Relaxed surfaces of P7In6Ag10 (P-4m2)

Miller indices refer to the conventional cell with roughly a = 4.2 Å, c = 29.0 Å. A slab's termination, or an adsorbate's site, needn't be the most stable one. Unless it was free, the lattice is the bulk crystal's, which may come from another functional.

A (119) slab (50 Ag, 30 In and 35 P atoms), relaxed in r2SCAN:
115
Lattice="5.8905 0 0 2.9452 39.392 0 0 0 24.3943" pbc="T T F"
P 0.143 0.432 7.223
P 5.474 4.934 7.211
Ag 1.223 6.876 7.316
Ag 4.038 6.916 7.344
P 3.156 35.672 7.472
P 3.207 31.502 7.647
Ag 2.682 9.305 7.659
Ag 5.655 9.319 7.651
In 4.736 2.518 7.757
P 3.23 27.329 7.803
Ag 4.209 11.725 7.933
P 3.246 23.164 7.939
Ag 1.261 11.75 7.98
P 3.409 19.033 7.996
In 7.759 37.764 8.015
Ag 2.782 14.149 8.219
In 7.831 33.598 8.208
Ag 5.66 14.152 8.302
Ag 4.163 16.561 8.386
In 7.87 29.432 8.368
In 1.995 25.261 8.524
In 2.026 21.06 8.607
Ag 1.642 17.647 8.911
Ag 1.203 4.685 9.202
P 2.738 2.721 9.355
In 1.42 0.503 9.456
Ag 4.216 4.936 9.519
In 4.437 35.749 9.701
P 5.889 37.853 9.701
Ag 2.668 7.321 9.786
Ag 5.676 7.314 9.799
In 4.488 31.581 9.877
P 5.947 33.681 9.882
In 4.507 27.413 10.035
P 5.982 29.506 10.04
Ag 1.249 9.782 10.092
Ag 4.207 9.799 10.078
In 4.527 23.219 10.17
P 5.986 25.327 10.185
P 6.028 21.142 10.321
Ag 2.761 12.259 10.391
Ag 5.735 12.264 10.415
In 4.454 19.098 10.357
P 5.871 16.926 10.468
Ag 1.373 14.709 10.565
Ag 4.313 14.942 10.751
Ag 4.246 2.68 11.423
P 5.803 0.684 11.604
Ag 1.313 2.89 11.642
In 7.362 37.87 11.813
Ag 2.728 5.318 11.871
Ag 5.701 5.315 11.899
P 3.036 35.833 11.874
In 7.455 33.731 11.966
In 7.478 29.589 12.126
P 3.095 31.671 12.053
Ag 1.247 7.83 12.221
Ag 4.193 7.78 12.174
P 3.084 27.501 12.197
P 3.095 23.33 12.341
In 7.478 25.412 12.269
In 7.455 21.271 12.428
Ag 2.755 10.294 12.495
Ag 5.673 10.291 12.523
P 3.036 19.169 12.52
In 1.472 17.131 12.581
Ag 4.259 12.719 12.752
P 2.858 14.925 12.79
Ag 1.301 12.93 12.971
Ag 1.368 0.668 13.643
Ag 4.319 0.901 13.83
P 5.871 38.075 13.926
Ag 2.79 3.346 13.98
Ag 5.706 3.351 14.003
In 4.454 35.903 14.038
P 6.028 33.859 14.073
P 5.986 29.674 14.209
In 4.527 31.783 14.225
Ag 1.261 5.81 14.316
Ag 4.194 5.828 14.302
P 5.982 25.495 14.355
In 4.507 27.589 14.36
P 5.947 21.321 14.512
In 4.488 23.421 14.517
Ag 2.731 8.295 14.595
Ag 5.613 8.288 14.609
P 5.889 17.149 14.694
In 4.437 19.253 14.694
Ag 1.271 10.673 14.875
In 4.365 15.106 14.939
P 5.683 12.889 15.039
Ag 4.148 10.924 15.193
Ag 7.532 37.354 15.484
In 7.917 33.942 15.788
In 7.885 29.74 15.871
In 1.98 25.57 16.026
Ag 4.163 38.441 16.008
Ag 2.715 1.458 16.092
Ag 5.727 1.461 16.175
In 1.941 21.403 16.187
Ag 4.206 3.859 16.414
In 1.869 17.237 16.38
P 3.409 35.968 16.398
Ag 1.263 3.885 16.461
P 3.246 31.837 16.455
In 1.791 13.091 16.638
P 3.23 27.672 16.592
Ag 2.71 6.29 16.743
Ag 5.628 6.304 16.735
P 3.207 23.499 16.747
P 3.156 19.329 16.923
Ag 1.093 8.694 17.051
Ag 4.169 8.734 17.078
P 2.529 10.676 17.183
P 3.088 15.177 17.171

A (100) slab (30 Ag, 18 In and 21 P atoms), relaxed in r2SCAN with the first 23 atoms held:
69
Lattice="4.1652 0 0 0 29.1393 0 0 0 24.813" pbc="T T F"
P 2.083 2.963 11.365
In 0 4.446 11.365
P 2.083 8.954 11.365
Ag 0 10.381 11.365
Ag 2.083 12.574 11.365
Ag 0 14.584 11.365
Ag 2.083 16.566 11.365
Ag 0 18.5 11.365
P 2.083 20.185 11.365
In 0 21.734 11.365
P 2.083 26.176 11.365
In 0 27.658 11.365
P 0 0 13.448
In 2.083 1.482 13.448
P 0 5.926 13.448
In 2.083 7.405 13.448
Ag 2.083 10.639 13.448
Ag 0 12.567 13.448
Ag 2.083 14.555 13.448
Ag 0 16.572 13.448
Ag 2.083 18.758 13.448
P 0 23.213 13.448
In 2.083 24.694 13.448
P 2.083 20.128 6.672
P 2.083 2.863 7.008
P 2.083 26.018 6.987
P 2.083 9.235 7.118
Ag 0 18.356 7.127
Ag 0 10.476 7.303
Ag 2.083 12.611 7.319
Ag 0 14.604 7.283
Ag 2.083 16.546 7.357
In 0 21.374 7.487
In 0 27.263 7.635
In 0 4.112 7.658
In 2.083 7.561 9.097
Ag 2.083 19.16 9.079
In 2.083 1.525 9.2
In 2.083 24.711 9.2
P 0 0.034 9.285
P 0 6.047 9.284
Ag 2.083 10.618 9.311
Ag 0 12.578 9.321
Ag 2.083 14.563 9.331
Ag 0 16.626 9.315
P 0 23.197 9.258
Ag 2.083 16.548 15.441
P 2.083 2.981 15.523
Ag 0 10.344 15.491
Ag 2.083 12.581 15.472
Ag 0 14.58 15.474
Ag 0 18.57 15.451
P 2.083 26.212 15.52
In 0 4.466 15.597
P 2.083 8.948 15.608
In 0 27.694 15.605
P 2.083 20.214 15.682
In 0 21.8 15.653
In 2.083 1.086 17.189
In 2.083 6.963 17.158
In 2.083 24.338 17.216
Ag 2.083 10.764 17.526
Ag 0 12.613 17.505
Ag 2.083 14.566 17.504
Ag 0 16.505 17.531
Ag 2.083 18.444 17.468
P 0 5.726 17.833
P 0 28.98 17.833
P 0 23.108 17.876

A (001) slab (20 Ag, 12 In and 14 P atoms), relaxed in r2SCAN with the first 32 atoms held:
46
Lattice="5.8905 0 0 0 5.8905 0 0 0 43.5393" pbc="T T F"
In 1.473 1.473 11.709
In 4.418 4.418 11.709
P 2.945 0 13.191
P 0 2.945 13.191
In 4.418 1.473 14.673
In 1.473 4.418 14.673
P 0 0 16.154
P 2.945 2.945 16.154
In 1.473 1.473 17.636
In 4.418 4.418 17.636
P 2.945 0 19.117
P 0 2.945 19.117
In 4.418 1.473 20.6
In 1.473 4.418 20.6
P 0 0 22.08
P 2.945 2.945 22.08
In 1.473 1.473 23.559
In 4.418 4.418 23.559
P 2.945 0 25.109
P 0 2.945 25.109
Ag 4.418 1.473 26.535
Ag 1.473 4.418 26.535
Ag 1.473 1.473 26.794
Ag 4.418 4.418 26.794
Ag 0 0 28.721
Ag 2.945 0 28.728
Ag 0 2.945 28.728
Ag 2.945 2.945 28.721
Ag 1.473 1.473 30.709
Ag 4.418 1.473 30.738
Ag 1.473 4.418 30.738
Ag 4.418 4.418 30.709
P 2.945 0 6.959
In 4.079 1.133 8.78
In 1.812 4.757 8.78
P 0 0 10.206
P 2.945 2.945 10.206
Ag 0 0 32.711
Ag 2.945 0 32.724
Ag 0 2.945 32.712
Ag 2.945 2.945 32.711
Ag 1.53 1.416 34.726
Ag 4.363 1.418 34.727
Ag 1.527 4.473 34.727
Ag 4.361 4.475 34.726
P 0 2.945 35.883

A (201) slab (50 Ag, 30 In and 35 P atoms), relaxed in r2SCAN with the first 44 atoms held:
115
Lattice="4.1652 0 0 0 58.4273 0 0 0 24.7681" pbc="T T F"
In 0 27.439 10.491
P 0 58.13 10.596
In 2.083 1.181 10.702
P 2.083 31.872 10.807
In 0 33.351 10.913
P 0 5.614 11.019
In 2.083 7.089 11.124
P 2.083 37.848 11.234
Ag 0 39.271 11.336
Ag 2.083 10.315 11.355
Ag 0 12.238 11.492
Ag 2.083 41.458 11.492
Ag 2.083 14.221 11.634
Ag 0 43.464 11.636
Ag 0 16.233 11.778
Ag 2.083 45.44 11.777
Ag 2.083 18.414 11.933
Ag 0 47.37 11.915
P 2.083 49.05 12.035
In 0 50.596 12.146
P 0 22.857 12.251
In 2.083 24.334 12.357
P 2.083 55.026 12.462
In 0 56.504 12.568
P 0 28.768 12.673
In 2.083 30.246 12.779
P 2.083 2.51 12.885
In 0 3.989 12.99
P 0 34.679 13.096
In 2.083 36.155 13.201
P 2.083 8.486 13.312
Ag 0 9.909 13.413
Ag 2.083 39.381 13.432
Ag 2.083 12.096 13.57
Ag 0 41.303 13.569
Ag 0 14.102 13.713
Ag 2.083 43.286 13.711
Ag 2.083 16.078 13.854
Ag 0 45.299 13.855
Ag 0 18.007 13.992
Ag 2.083 47.479 14.011
P 2.083 19.688 14.112
In 0 21.233 14.223
P 0 51.923 14.328
Ag 2.083 10.677 7.373
Ag 0 12.57 7.43
P 2.083 49.344 7.358
Ag 2.083 41.818 7.53
Ag 2.083 14.527 7.558
Ag 0 43.809 7.603
Ag 0 16.456 7.667
Ag 0 47.56 7.724
P 0 23.048 7.818
Ag 2.083 45.719 7.816
Ag 2.083 18.394 7.89
P 2.083 55.164 8.068
P 0 28.862 8.331
In 0 50.523 8.259
P 2.083 2.601 8.54
In 2.083 24.23 8.563
P 0 34.801 8.773
In 0 56.357 8.799
In 2.083 30.067 9.036
P 2.083 8.862 9.193
In 0 3.802 9.254
Ag 0 10.177 9.327
Ag 2.083 39.636 9.304
Ag 0 41.54 9.418
Ag 2.083 12.433 9.47
In 2.083 35.983 9.522
Ag 0 14.395 9.588
Ag 2.083 43.582 9.623
Ag 2.083 48.106 9.695
Ag 2.083 16.35 9.772
P 2.083 20.016 9.822
Ag 0 45.641 9.759
Ag 0 18.355 9.897
In 0 21.604 9.956
P 0 52.213 10.154
In 2.083 53.72 10.199
P 2.083 25.967 10.399
P 2.083 25.679 14.546
In 2.083 53.417 14.515
In 0 27.163 14.72
P 0 57.867 14.747
In 2.083 0.923 14.942
P 2.083 31.604 14.957
In 0 33.085 15.15
P 0 5.399 15.156
Ag 0 38.938 15.35
In 2.083 6.903 15.398
P 2.083 37.608 15.409
Ag 2.083 10.159 15.583
Ag 0 12.031 15.628
Ag 2.083 41.194 15.559
Ag 2.083 13.958 15.732
Ag 0 43.169 15.752
Ag 2.083 45.107 15.811
Ag 0 15.887 15.932
Ag 2.083 17.893 15.939
In 0 49.927 15.899
In 2.083 23.625 16.029
Ag 0 46.945 16.07
In 0 55.845 16.261
In 2.083 29.584 16.474
P 0 22.329 16.563
P 2.083 48.614 16.568
In 0 3.371 16.659
In 2.083 35.525 16.813
P 2.083 54.556 16.82
P 0 28.298 17.032
P 2.083 2.081 17.233
Ag 0 9.443 17.243
P 0 34.252 17.432
P 2.083 8.349 17.498
